Relaxed surfaces of GaP (P63mc)

Miller indices refer to the conventional cell with roughly a = 3.9 Å, c = 12.6 Å. A slab's termination, or an adsorbate's site, needn't be the most stable one. Unless it was free, the lattice is the bulk crystal's, which may come from another functional.

A (11-20) slab (24 Ga and 24 P atoms), relaxed in r2SCAN:
48
Lattice="6.667 0 0 0 12.6246 0 0 0 23.5629" pbc="T T F"
P 6.524 2.409 6.749
P 0.143 8.721 6.749
P 2.273 5.494 6.837
P 4.394 11.807 6.837
Ga 6.393 0.196 7.362
Ga 1.848 3.322 7.437
Ga 0.274 6.509 7.362
Ga 4.819 9.634 7.437
Ga 5.561 3.112 8.803
Ga 3.297 6.249 8.826
Ga 1.106 9.424 8.803
Ga 3.37 12.561 8.826
P 3.337 2.304 8.91
P 5.526 5.483 8.894
P 3.33 8.617 8.91
P 1.141 11.795 8.894
P 6.654 2.319 10.778
P 2.218 5.481 10.805
Ga 6.657 6.27 10.84
P 0.013 8.631 10.778
P 4.449 11.793 10.805
Ga 0.01 12.582 10.84
Ga 2.22 3.103 10.859
Ga 4.447 9.415 10.859
Ga 5.553 3.103 12.704
Ga 3.323 6.27 12.723
Ga 1.114 9.415 12.704
Ga 3.344 12.582 12.723
P 3.32 2.319 12.785
P 5.551 5.481 12.758
P 3.347 8.631 12.785
P 1.116 11.793 12.758
P 0.003 2.304 14.653
P 2.193 5.483 14.669
Ga 6.631 6.249 14.737
P 6.664 8.617 14.653
P 4.474 11.795 14.669
Ga 0.036 12.561 14.737
Ga 2.228 3.112 14.76
Ga 4.439 9.424 14.76
Ga 5.182 3.322 16.126
Ga 1.485 9.634 16.126
Ga 3.06 0.196 16.201
Ga 3.607 6.509 16.201
P 5.607 5.494 16.726
P 1.06 11.807 16.726
P 3.191 2.409 16.814
P 3.476 8.721 16.814

A (21-30) slab (36 Ga and 36 P atoms), relaxed in r2SCAN:
72
Lattice="10.184 0 0 0 12.6246 0 0 0 24.8595" pbc="T T F"
P 0.682 11.828 6.824
P 2.804 2.407 7.157
P 3.107 8.724 7.209
Ga 1.056 9.7 7.495
Ga 2.554 0.193 7.713
P 5.158 5.474 7.698
Ga 3.117 6.52 7.84
P 7.222 11.877 8.033
Ga 4.623 3.291 8.218
P 9.361 2.393 8.388
Ga 9.408 0.045 8.533
P 9.462 8.656 8.624
Ga 7.397 9.749 8.699
Ga 1.345 2.994 8.962
P 1.463 5.422 9.06
Ga 9.592 6.419 9.114
Ga 3.649 9.438 9.413
P 3.664 11.803 9.496
Ga 5.801 6.235 9.829
Ga 5.877 12.567 9.827
P 5.846 2.303 9.932
P 5.811 8.61 9.938
Ga 8.1 3.033 10.212
P 7.963 5.429 10.362
P 10.177 11.822 10.687
Ga 0.024 9.465 10.832
P 2.177 2.319 11.117
P 2.209 8.624 11.137
Ga 2.193 6.259 11.215
Ga 2.173 12.585 11.182
Ga 4.358 3.087 11.609
P 4.383 5.471 11.582
P 6.55 11.788 11.986
Ga 6.539 9.413 12.066
P 8.727 2.311 12.399
Ga 8.743 12.576 12.382
Ga 8.715 6.263 12.477
P 8.731 8.623 12.461
Ga 0.735 3.1 12.794
P 0.724 5.476 12.873
Ga 2.916 9.4 13.251
P 2.891 11.783 13.278
Ga 5.081 12.571 13.645
P 5.065 2.311 13.723
Ga 5.102 6.272 13.677
P 5.097 8.631 13.742
Ga 7.251 3.152 14.028
P 7.281 5.51 14.172
P 9.496 11.741 14.498
Ga 9.358 9.346 14.647
P 1.464 2.297 14.922
P 1.428 8.615 14.928
Ga 1.397 6.255 15.033
Ga 1.473 12.547 15.031
Ga 3.625 3.125 15.446
P 3.611 5.491 15.363
Ga 7.866 0.107 15.745
P 5.811 11.734 15.799
Ga 5.929 9.306 15.898
P 7.996 2.344 16.235
Ga 10.061 3.437 16.161
Ga 8.051 6.357 16.326
P 8.097 8.705 16.472
Ga 2.652 9.603 16.641
P 0.052 5.564 16.827
Ga 4.157 0.208 17.02
Ga 4.721 6.505 17.146
P 2.116 11.786 17.162
Ga 6.218 3.387 17.364
P 4.168 2.411 17.65
P 4.471 8.719 17.703
P 6.592 5.516 18.035

A (10-10) slab (16 Ga and 16 P atoms), relaxed in r2SCAN:
32
Lattice="3.8492 0 0 0 12.6246 0 0 0 26.1628" pbc="T T F"
P 0 11.934 6.754
Ga 0 9.845 7.452
P 1.925 2.419 7.846
Ga 1.925 0.077 7.92
P 1.925 8.672 8.056
Ga 1.925 6.438 8.568
Ga 0 2.872 9.064
P 0 5.373 9.214
P 1.925 11.841 10.227
Ga 1.925 9.499 10.386
P 0 2.302 11.385
P 0 8.624 11.43
Ga 0 12.574 11.373
Ga 0 6.262 11.474
Ga 1.925 3.075 12.476
P 1.925 5.454 12.551
P 0 11.766 13.612
Ga 0 9.387 13.687
P 1.925 2.312 14.732
Ga 1.925 12.574 14.689
Ga 1.925 6.261 14.79
P 1.925 8.614 14.778
Ga 0 3.187 15.777
P 0 5.528 15.936
P 1.925 11.685 16.949
Ga 1.925 9.184 17.099
Ga 0 0.126 17.595
P 0 2.359 18.107
Ga 0 6.389 18.242
P 0 8.731 18.317
Ga 1.925 3.532 18.711
P 1.925 5.622 19.408

A (10-16) slab (48 Ga and 48 P atoms), relaxed in r2SCAN with the first 32 atoms held:
96
Lattice="7.6984 0 0 0 23.652 0 0 0 23.6556" pbc="T T F"
Ga 1.925 18.758 10.529
Ga 5.774 18.758 10.529
Ga 1.925 0.552 10.83
Ga 5.774 0.552 10.83
Ga 0 12.378 10.83
Ga 3.849 12.378 10.83
P 0 22.843 10.755
P 3.849 22.843 10.755
P 0 4.629 11.044
P 3.849 4.629 11.044
P 1.925 16.455 11.044
P 5.774 16.455 11.044
Ga 1.925 5.992 11.122
Ga 5.774 5.992 11.122
P 0 10.077 11.348
P 3.849 10.077 11.348
Ga 0 15.939 12.308
Ga 3.849 15.939 12.308
P 1.925 20.024 12.534
P 5.774 20.024 12.534
Ga 1.925 9.559 12.609
Ga 5.774 9.559 12.609
Ga 0 21.385 12.609
Ga 3.849 21.385 12.609
P 1.925 1.81 12.823
P 5.774 1.81 12.823
P 0 13.636 12.823
P 3.849 13.636 12.823
Ga 0 3.173 12.901
Ga 3.849 3.173 12.901
P 1.925 7.258 13.127
P 5.774 7.258 13.127
P 3.848 4.724 6.995
P 7.697 4.71 7.017
P 0.008 10.162 7.303
P 3.838 10.162 7.303
P 1.953 21.905 7.304
P 5.746 21.906 7.288
Ga 1.231 0.38 7.472
Ga 6.471 0.381 7.463
P 0.01 15.529 7.597
P 3.825 15.552 7.599
Ga 1.921 5.809 7.663
Ga 5.775 5.805 7.669
Ga 6.987 17.677 7.725
Ga 4.52 17.707 7.759
Ga 5.773 11.246 7.976
Ga 1.923 11.278 8.005
Ga 7.69 21.539 8.619
Ga 3.857 21.663 8.647
Ga 5.765 15.202 8.931
Ga 1.919 15.331 8.929
P 1.925 2.036 8.98
P 5.77 2.03 8.977
Ga 3.85 3.393 8.959
Ga 7.694 3.393 9.005
P 1.923 7.479 9.276
P 5.774 7.482 9.286
Ga 0.001 8.847 9.268
Ga 3.847 8.844 9.266
P 0.022 19.27 9.271
P 3.829 19.33 9.28
P 5.772 12.908 9.606
P 1.925 12.959 9.601
Ga 1.924 13.302 14.133
Ga 5.774 13.188 14.173
P 0 17.25 14.307
P 3.849 17.255 14.308
Ga 3.8 6.903 14.427
Ga 5.777 18.608 14.448
Ga 0.062 6.772 14.465
P 1.918 10.968 14.542
Ga 1.92 18.61 14.451
P 3.851 22.608 14.582
Ga 2.012 0.389 14.746
Ga 5.688 0.389 14.746
P 5.771 10.746 14.709
P 0 22.767 14.69
P 3.853 4.595 14.856
P 0.002 4.369 15.03
Ga 0.117 9.88 15.478
Ga 3.722 9.904 15.493
Ga 3.854 15.441 15.733
Ga 7.694 15.439 15.735
Ga 2.054 3.484 15.779
Ga 5.651 3.483 15.775
Ga 3.849 20.807 16.046
Ga 0 20.88 16.042
P 1.926 14.281 16.291
P 5.773 14.264 16.29
P 0.788 7.929 16.486
P 3.062 7.947 16.494
P 1.908 19.682 16.579
P 5.791 19.68 16.575
P 2.713 1.538 16.776
P 4.991 1.538 16.776
